Relaxed structures: P21/m NbSe3(001) on Fm-3m CsF(110)

2 cells of NbSe3(001) on 3 of CsF(110), with [010] along [1-1-2]; the film is strained by +4.2% and +2.2% in the plane and −1.4% along its normal. The learned potential PET-MAD placed the film on the substrate, for up to three pairs of terminations. DFT then relaxed up to 6 Å on each side of the interface, with the rest of the substrate held and the rest of the film rigid, and the same atoms of each slab alone.

The interface (27 Cs, 27 F, 12 Nb and 36 Se atoms), relaxed in r2SCAN+rVV10:
102
Lattice="4.2077 5.9507 0 -8.4155 5.9507 0 0 0 46.08" pbc="T T F"
Cs -0.002 0.001 6.695
Cs -4.209 5.952 6.695
Cs -0.002 5.952 6.695
F -4.196 2.971 6.895
F 0.012 2.971 6.895
F -4.196 8.922 6.895
F -6.318 5.956 8.661
F -2.111 5.956 8.661
F 2.097 5.956 8.661
Cs -2.091 2.983 8.812
Cs -6.299 8.933 8.812
Cs -2.091 8.933 8.812
Cs -4.221 5.95 10.904
Cs -0.013 5.95 10.904
Cs 4.195 5.95 10.904
F -4.205 2.975 10.961
F 0.003 2.975 10.961
F -4.205 8.925 10.961
Cs -2.104 2.975 13.039
Cs 2.104 2.975 13.039
F -6.312 5.951 13.039
F -2.104 5.951 13.039
F 2.104 5.951 13.039
Cs -2.104 8.926 13.039
Cs 0 0 15.143
F -4.208 2.975 15.143
F 0 2.975 15.143
Cs -4.208 5.951 15.143
Cs 0 5.951 15.143
F -4.208 8.926 15.143
Cs -2.104 2.975 17.247
Cs 2.104 2.975 17.247
F -6.312 5.951 17.247
F -2.104 5.951 17.247
F 2.104 5.951 17.247
Cs -2.104 8.926 17.247
F -4.228 2.991 19.327
F 0.014 2.968 19.326
F -4.221 8.924 19.338
Cs 4.204 5.946 19.372
Cs -4.218 5.958 19.36
Cs 0.003 5.954 19.365
Cs -2.106 2.974 21.473
Cs 2.093 2.979 21.543
F -2.073 5.958 21.529
Cs -2.134 8.935 21.522
F -6.346 5.958 21.59
F 2.081 5.951 21.57
F 0.002 8.895 23.408
F -0.046 3.019 23.457
Cs -4.168 5.879 23.479
F -4.224 8.937 23.518
Cs -0.062 0.074 23.567
Cs -0.022 5.968 23.562
Se -4.12 8.932 26.34
Se -6.314 6.042 26.506
Se -3.725 4.225 26.968
Se -1.595 7.165 26.961
Se -0.38 4.069 27.068
Se 1.717 7.074 27.072
Nb -2.063 9.701 27.736
Nb -4.141 6.783 27.76
Nb -2.076 3.064 28.833
Nb 0.032 6.015 28.837
Se 0.553 3.425 29.268
Se 2.656 6.41 29.267
Se -3.836 8.771 29.45
Se -5.934 5.771 29.47
Se -2.488 5.58 29.648
Se -0.385 8.547 29.639
Se -2.054 3.044 31.602
Se 0.05 6.019 31.602
Se 1.36 2.88 31.854
Se -5.109 5.189 31.884
Se 3.464 5.856 31.854
Se -3.005 8.164 31.884
Nb -2.482 5.569 32.354
Nb -0.378 8.544 32.354
Nb -0.365 1.862 33.612
Nb 1.739 4.838 33.612
Se -4.196 4.544 34.119
Se -2.092 7.519 34.119
Se -0.83 4.42 34.231
Se 1.274 7.395 34.231
Se -6.323 8.331 34.61
Se -4.219 11.307 34.61
Se -0.474 1.956 36.441
Se 1.63 4.932 36.441
Se -1.851 5.152 36.671
Se 0.253 8.127 36.671
Se -5.913 5.803 36.904
Se -3.809 8.779 36.904
Nb -6.447 8.412 37.316
Nb -4.344 11.387 37.316
Nb -2.023 3.046 38.281
Nb 0.08 6.021 38.281
Se -6.696 6.355 39.021
Se -4.592 9.33 39.021
Se -2.378 5.526 39.118
Se -0.274 8.502 39.118
Se 0.379 3.575 39.257
Se 2.483 6.55 39.257

The strained slab of P21/m NbSe3(001) alone (12 Nb and 36 Se atoms), relaxed in r2SCAN+rVV10:
48
Lattice="4.2077 5.9507 0 -8.4155 5.9507 0 0 0 25.92" pbc="T T F"
Se -6.261 6.003 6.509
Se -4.158 8.979 6.515
Se -3.723 4.207 7.079
Se -1.621 7.183 7.082
Se -0.403 4.09 7.19
Se 1.7 7.064 7.19
Nb -4.17 6.751 7.846
Nb -2.064 9.731 7.846
Nb -2.088 3.051 8.952
Nb 0.016 6.027 8.952
Se 0.54 3.427 9.376
Se 2.644 6.402 9.376
Se -5.953 5.78 9.566
Se -3.847 8.754 9.564
Se -2.504 5.574 9.758
Se -0.399 8.55 9.758
Se -2.063 3.039 11.713
Se 0.04 6.014 11.713
Se 1.351 2.875 11.966
Se -5.118 5.183 11.996
Se 3.454 5.851 11.966
Se -3.014 8.159 11.996
Nb -2.491 5.564 12.465
Nb -0.387 8.539 12.465
Nb -0.374 1.857 13.723
Nb 1.73 4.833 13.723
Se -4.205 4.539 14.231
Se -2.101 7.514 14.231
Se -0.839 4.415 14.342
Se 1.265 7.39 14.342
Se -6.332 8.326 14.722
Se -4.228 11.302 14.722
Se -0.483 1.951 16.553
Se 1.621 4.927 16.553
Se -1.86 5.146 16.782
Se 0.244 8.122 16.782
Se -5.923 5.798 17.016
Se -3.819 8.774 17.016
Nb -6.457 8.407 17.427
Nb -4.353 11.382 17.427
Nb -2.032 3.041 18.393
Nb 0.071 6.016 18.393
Se -6.705 6.35 19.132
Se -4.601 9.325 19.132
Se -2.387 5.521 19.23
Se -0.283 8.497 19.23
Se 0.37 3.569 19.369
Se 2.474 6.545 19.369

The interface (27 Cs, 27 F, 12 Nb and 36 Se atoms), relaxed in r2SCAN+rVV10:
102
Lattice="4.2077 5.9507 0 -8.4155 5.9507 0 0 0 46.08" pbc="T T F"
Cs -0.002 0.001 6.711
Cs -4.209 5.952 6.711
Cs -0.002 5.952 6.711
F -4.196 2.971 6.91
F 0.012 2.971 6.91
F -4.196 8.922 6.91
F -6.318 5.956 8.677
F -2.111 5.956 8.677
F 2.097 5.956 8.677
Cs -2.091 2.983 8.828
Cs -6.299 8.933 8.828
Cs -2.091 8.933 8.828
Cs -4.221 5.95 10.919
Cs -0.013 5.95 10.919
Cs 4.195 5.95 10.919
F -4.205 2.975 10.977
F 0.003 2.975 10.977
F -4.205 8.925 10.977
Cs -2.104 2.975 13.055
Cs 2.104 2.975 13.055
F -6.312 5.951 13.055
F -2.104 5.951 13.055
F 2.104 5.951 13.055
Cs -2.104 8.926 13.055
Cs 0 0 15.159
F -4.208 2.975 15.159
F 0 2.975 15.159
Cs -4.208 5.951 15.159
Cs 0 5.951 15.159
F -4.208 8.926 15.159
Cs -2.104 2.975 17.263
Cs 2.104 2.975 17.263
F -6.312 5.951 17.263
F -2.104 5.951 17.263
F 2.104 5.951 17.263
Cs -2.104 8.926 17.263
F 0.066 2.989 19.349
F -0.049 8.943 19.341
Cs 0.007 0.011 19.382
Cs -4.229 5.954 19.364
Cs 0.011 5.967 19.379
F -4.231 8.925 19.356
Cs -2.083 2.987 21.439
F 2.152 5.945 21.544
F -2.102 5.989 21.482
F -6.373 5.986 21.589
Cs -6.263 8.946 21.616
Cs -2.199 8.96 21.573
F -0.003 8.921 23.267
F -0.036 3.042 23.421
Cs -4.181 5.897 23.448
Cs -0.004 5.984 23.477
Cs -0.058 0.139 23.636
F -4.18 8.95 23.852
Se -3.516 4.094 26.446
Se -4.165 8.984 26.406
Se -6.393 6.109 26.619
Se -1.524 7.069 26.589
Se -0.066 3.812 26.724
Se 1.884 6.933 26.772
Nb -1.71 9.629 27.449
Nb -3.985 6.477 27.49
Nb -1.96 3.062 28.446
Nb 0.045 5.876 28.447
Se -3.849 8.781 28.808
Se 0.687 3.306 28.869
Se 2.722 6.335 28.851
Se -5.798 5.641 29.208
Se -0.226 8.412 29.305
Se -2.373 5.483 29.363
Se -1.893 2.892 31.164
Se 0.211 5.867 31.164
Se -4.79 4.957 31.547
Se -2.686 7.932 31.547
Se -6.03 8.096 31.657
Se -3.926 11.071 31.657
Nb -2.215 5.379 32.165
Nb -0.111 8.354 32.165
Nb -6.416 6.129 33.421
Nb -4.312 9.105 33.421
Se 1.486 2.787 33.882
Se -2.602 3.406 33.925
Se 3.59 5.762 33.882
Se -0.499 6.381 33.925
Se -3.9 6.561 34.174
Se -1.797 9.537 34.174
Se -6.445 6.14 36.131
Se -4.341 9.116 36.131
Se 0.614 3.388 36.288
Se 2.718 6.363 36.288
Se -3.416 4 36.527
Se -1.312 6.976 36.527
Nb -3.938 6.599 36.928
Nb -1.835 9.575 36.928
Nb 0.301 1.38 37.995
Nb 2.405 4.355 37.995
Se -4.343 4.653 38.69
Se -2.239 7.628 38.69
Se -5.579 7.762 38.783
Se -3.475 10.737 38.783
Se 0.34 3.581 39.343
Se 2.444 6.556 39.343

The strained slab of P21/m NbSe3(001) alone (12 Nb and 36 Se atoms), relaxed in r2SCAN+rVV10:
48
Lattice="4.2077 5.9507 0 -8.4155 5.9507 0 0 0 25.92" pbc="T T F"
Se -3.58 4.112 6.515
Se -1.495 7.103 6.55
Se -6.387 6.098 6.703
Se -4.263 9.059 6.705
Se -0.164 3.928 6.776
Se 1.94 6.899 6.775
Nb -3.927 6.544 7.535
Nb -1.781 9.581 7.536
Nb -2.022 3.006 8.475
Nb 0.083 5.984 8.475
Se 0.643 3.354 8.877
Se 2.75 6.33 8.876
Se -3.729 8.682 9.115
Se -5.825 5.702 9.176
Se -2.356 5.474 9.372
Se -0.251 8.454 9.372
Se -1.901 2.913 11.199
Se 0.203 5.889 11.199
Se -4.798 4.978 11.581
Se -2.694 7.954 11.581
Se -6.037 8.117 11.691
Se -3.934 11.092 11.691
Nb -2.223 5.4 12.199
Nb -0.119 8.376 12.199
Nb -6.424 6.151 13.455
Nb -4.32 9.126 13.455
Se 1.478 2.808 13.916
Se 3.582 5.783 13.916
Se -2.61 3.427 13.959
Se -0.506 6.402 13.959
Se -3.908 6.583 14.208
Se -1.804 9.558 14.208
Se -6.453 6.162 16.166
Se -4.349 9.137 16.166
Se 0.607 3.409 16.323
Se 2.711 6.385 16.323
Se -3.424 4.022 16.562
Se -1.32 6.997 16.562
Nb -3.946 6.62 16.962
Nb -1.842 9.596 16.962
Nb 0.293 1.401 18.03
Nb 2.397 4.376 18.03
Se -4.351 4.674 18.725
Se -2.247 7.65 18.725
Se -5.586 7.783 18.817
Se -3.482 10.759 18.817
Se 0.332 3.602 19.378
Se 2.436 6.577 19.378
